Relaxed crystal structures

NaRuOBr4 (C2/m), relaxed in r2SCAN+rVV10:
{"group": "C2/m", "cell": {"a": 13.04, "b": 3.634, "c": 7.305, "beta": 107.86}, "sites": [["Na", "2a", 0, 0, 0], ["Ru", "2d", 0, 0.5, 0.5], ["O", "2c", 0, 0, 0.5], ["Br", "4i", 0.3545, 0, 0.1818], ["Br", "4i", 0.3648, 0, 0.6805]]}

EuBiO2Br2 (P4mm), relaxed in r2SCAN+rVV10:
{"group": "P4mm", "cell": {"a": 3.915, "c": 7.992}, "sites": [["Eu", "1a", 0, 0, 0], ["Bi", "1b", 0.5, 0.5, 0.3055], ["O", "2c", 0.5, 0, 0.1561], ["Br", "1a", 0, 0, 0.5112], ["Br", "1b", 0.5, 0.5, 0.816]]}

SmBiO2Br2 (P4mm), relaxed in r2SCAN+rVV10:
{"group": "P4mm", "cell": {"a": 3.936, "c": 7.892}, "sites": [["Sm", "1a", 0, 0, 0], ["Bi", "1b", 0.5, 0.5, 0.306], ["O", "2c", 0.5, 0, 0.1538], ["Br", "1a", 0, 0, 0.5122], ["Br", "1b", 0.5, 0.5, 0.8139]]}

RbWOBr4 (C2/m), relaxed in r2SCAN+rVV10:
{"group": "C2/m", "cell": {"a": 13.273, "b": 3.793, "c": 8.003, "beta": 108.58}, "sites": [["Rb", "2a", 0, 0, 0], ["W", "2d", 0, 0.5, 0.5], ["O", "2c", 0, 0, 0.5], ["Br", "4i", 0.3533, 0, 0.2048], ["Br", "4i", 0.361, 0, 0.6527]]}

EuOBr (P4/nmm), relaxed in r2SCAN+rVV10:
{"group": "P4/nmm", "origin": 2, "cell": {"a": 3.898, "c": 8.072}, "sites": [["Eu", "2c", 0.25, 0.25, 0.1483], ["O", "2a", 0.75, 0.25, 0], ["Br", "2c", 0.25, 0.25, 0.656]]}

EuOBr (P4/nmm), relaxed in r2SCAN:
{"group": "P4/nmm", "origin": 2, "cell": {"a": 3.901, "c": 8.519}, "sites": [["Eu", "2c", 0.25, 0.25, 0.141], ["O", "2a", 0.75, 0.25, 0], ["Br", "2c", 0.25, 0.25, 0.6689]]}

RbWOBr4 (C2/m), relaxed in r2SCAN:
{"group": "C2/m", "cell": {"a": 13.881, "b": 3.801, "c": 8.12, "beta": 108.13}, "sites": [["Rb", "2a", 0, 0, 0], ["W", "2d", 0, 0.5, 0.5], ["O", "2c", 0, 0, 0.5], ["Br", "4i", 0.3607, 0, 0.2102], ["Br", "4i", 0.366, 0, 0.6506]]}

RbWOBr4 (C2), relaxed in r2SCAN+rVV10:
{"group": "C2", "cell": {"a": 13.102, "b": 3.938, "c": 7.915, "beta": 108.75}, "sites": [["Rb", "2a", 0, 0, 0], ["W", "2b", 0, 0.5762, 0.5], ["O", "2b", 0, 1.0185, 0.5], ["Br", "4c", 0.3525, 0.0011, 0.2035], ["Br", "4c", 0.3611, -0.0031, 0.6532]]}
